Relaxed surfaces of Ba2CoMoO6 (Fm-3m)

Miller indices refer to the conventional cell with roughly a = 8.1 Å. A slab's termination, or an adsorbate's site, needn't be the most stable one. Unless it was free, the lattice is the bulk crystal's, which may come from another functional.

A (111) slab (8 Ba, 4 Co, 4 Mo and 24 O atoms), relaxed in RPBE:
40
Lattice="5.8041 0 0 0 10.053 0 0 0 25.311" pbc="T T F"
Co 0 6.668 8.627
O 1.548 5.885 8.996
O 4.256 5.885 8.996
O 0 8.511 9.032
Ba 0 3.259 9.069
O 2.902 3.576 9.085
O 1.371 0.83 9.231
O 4.433 0.83 9.231
Ba 2.902 8.442 9.187
Mo 0 0.044 10.146
Mo 2.902 4.961 10.263
O 1.498 4.245 11.331
O 4.306 4.245 11.331
O 2.902 6.646 11.284
Ba 2.902 1.615 11.41
O 0 1.655 11.43
O 1.404 9.23 11.397
O 4.4 9.23 11.397
Ba 0 6.738 11.703
Co 0 3.351 12.655
Co 2.902 8.378 12.655
Ba 0 10.017 13.608
O 0 5.047 13.881
Ba 2.902 5.087 13.901
O 1.404 7.525 13.914
O 4.4 7.525 13.914
O 2.902 0.056 14.027
O 1.498 2.457 13.98
O 4.306 2.457 13.98
Mo 2.902 1.741 15.048
Mo 0 6.658 15.165
O 1.371 5.872 16.08
O 4.433 5.872 16.08
Ba 2.902 8.313 16.124
O 2.902 3.126 16.226
Ba 0 3.443 16.242
O 1.548 0.817 16.315
O 4.256 0.817 16.315
O 0 8.244 16.279
Co 0 0.034 16.684

A (111) slab with OH added as an adsorbate (16 Ba, 8 Co, 1 H, 8 Mo and 49 O atoms, net moment 1 μB), relaxed in RPBE with the first 42 atoms held:
82
Lattice="5.8041 10.053 0 -5.8041 10.053 0 0 0 25.311" pbc="T T F"
Co 0 6.668 7.377
Co 0 16.721 7.377
O -1.548 5.885 7.746
O 1.548 5.885 7.746
O -1.548 15.938 7.746
O 1.548 15.938 7.746
Ba 0 3.259 7.819
O 0 8.511 7.782
Ba 0 13.312 7.819
O -2.902 13.629 7.835
O 2.902 13.629 7.835
O 0 18.564 7.782
Ba -2.902 8.442 7.937
Ba 2.902 8.442 7.937
O -4.433 10.883 7.981
O -1.371 10.883 7.981
O 1.371 10.883 7.981
O 4.433 10.883 7.981
Mo 0 0.044 8.896
Mo 0 10.097 8.896
Mo -2.902 15.014 9.013
Mo 2.902 15.014 9.013
O -2.902 6.646 10.034
O 2.902 6.646 10.034
O -1.498 4.245 10.081
O 1.498 4.245 10.081
O -4.4 9.23 10.147
O -1.404 9.23 10.147
O 1.404 9.23 10.147
O 4.4 9.23 10.147
O -1.498 14.298 10.081
O 1.498 14.298 10.081
O 0 1.655 10.18
Ba -2.902 11.668 10.16
O 0 11.708 10.18
Ba 2.902 11.668 10.16
Ba 0 6.738 10.453
Ba 0 16.791 10.453
Co 0 3.351 11.405
Co -2.902 8.378 11.405
Co 2.902 8.378 11.405
Co 0 13.404 11.405
Ba 0.001 10.051 12.359
Ba 0 20.064 12.421
O -0.005 5.047 12.635
O 4.301 12.542 12.637
O -4.271 12.57 12.613
O -0.002 15.128 12.644
O -1.364 7.512 12.713
O 1.393 7.498 12.706
O -2.818 10.127 12.7
O 2.817 10.124 12.696
O -1.483 12.508 12.732
Ba -2.827 15.106 12.677
Ba 2.839 15.113 12.677
O -1.382 17.608 12.689
O 1.43 17.593 12.673
O 1.518 12.533 12.759
Mo -3.007 11.787 13.749
Mo 3.005 11.793 13.757
Mo -0.001 6.51 13.853
Mo 0.01 16.77 13.967
Ba 2.859 8.316 14.843
O 4.309 10.785 14.8
O -4.343 10.896 14.791
O 1.372 15.936 14.843
O -1.355 5.879 14.886
O 1.359 5.865 14.881
Ba -2.868 8.323 14.859
O -2.888 13.187 14.927
Ba -0.024 13.444 14.939
O -1.355 15.972 14.866
O 2.979 13.132 14.983
O 0.013 8.254 15.134
O -1.529 10.846 15.123
O 1.496 10.873 15.119
O 0.055 18.358 15.051
Ba 0.085 3.34 15.41
Co -0.008 10.013 15.472
Co 5.768 10.103 15.805
O 0.101 1.233 17.305
H -0.616 1.131 17.952

A (111) slab (16 Ba, 8 Co, 8 Mo and 48 O atoms), relaxed in RPBE with the first 42 atoms held:
80
Lattice="5.8041 10.053 0 -5.8041 10.053 0 0 0 25.311" pbc="T T F"
Co 0 6.668 7.377
Co 0 16.721 7.377
O -1.548 5.885 7.746
O 1.548 5.885 7.746
O -1.548 15.938 7.746
O 1.548 15.938 7.746
Ba 0 3.259 7.819
O 0 8.511 7.782
Ba 0 13.312 7.819
O -2.902 13.629 7.835
O 2.902 13.629 7.835
O 0 18.564 7.782
Ba -2.902 8.442 7.937
Ba 2.902 8.442 7.937
O -4.433 10.883 7.981
O -1.371 10.883 7.981
O 1.371 10.883 7.981
O 4.433 10.883 7.981
Mo 0 0.044 8.896
Mo 0 10.097 8.896
Mo -2.902 15.014 9.013
Mo 2.902 15.014 9.013
O -2.902 6.646 10.034
O 2.902 6.646 10.034
O -1.498 4.245 10.081
O 1.498 4.245 10.081
O -4.4 9.23 10.147
O -1.404 9.23 10.147
O 1.404 9.23 10.147
O 4.4 9.23 10.147
O -1.498 14.298 10.081
O 1.498 14.298 10.081
O 0 1.655 10.18
Ba -2.902 11.668 10.16
O 0 11.708 10.18
Ba 2.902 11.668 10.16
Ba 0 6.738 10.453
Ba 0 16.791 10.453
Co 0 3.351 11.405
Co -2.902 8.378 11.405
Co 2.902 8.378 11.405
Co 0 13.404 11.405
Ba 0 10.017 12.358
Ba 0 20.071 12.358
O 0 5.045 12.63
Ba -2.901 5.086 12.649
Ba 2.902 5.086 12.649
O 0 15.099 12.628
O -1.405 7.524 12.663
O 1.403 7.524 12.664
O -4.307 12.507 12.732
O -1.499 12.511 12.729
O 1.497 12.509 12.735
O 4.305 12.508 12.727
O -1.405 17.577 12.665
O 1.403 17.577 12.665
O -2.904 10.108 12.775
O 2.899 10.107 12.775
Mo -2.901 11.792 13.799
Mo 2.905 11.791 13.799
Mo 0 6.659 13.916
Mo 0 16.707 13.915
O -1.372 5.871 14.828
O 1.371 5.871 14.83
O -1.37 15.919 14.828
O 1.371 15.92 14.829
Ba -2.902 8.311 14.873
Ba 2.903 8.31 14.873
Ba 0.004 3.441 14.991
O -0.002 8.242 15.028
O -2.905 13.176 14.978
O 2.907 13.175 14.979
Ba 0.004 13.494 14.993
O -0.002 18.292 15.033
O -4.252 10.867 15.068
O -1.544 10.87 15.06
O 1.556 10.865 15.072
O 4.264 10.868 15.054
Co 0.005 0.028 15.434
Co 0.004 10.086 15.434
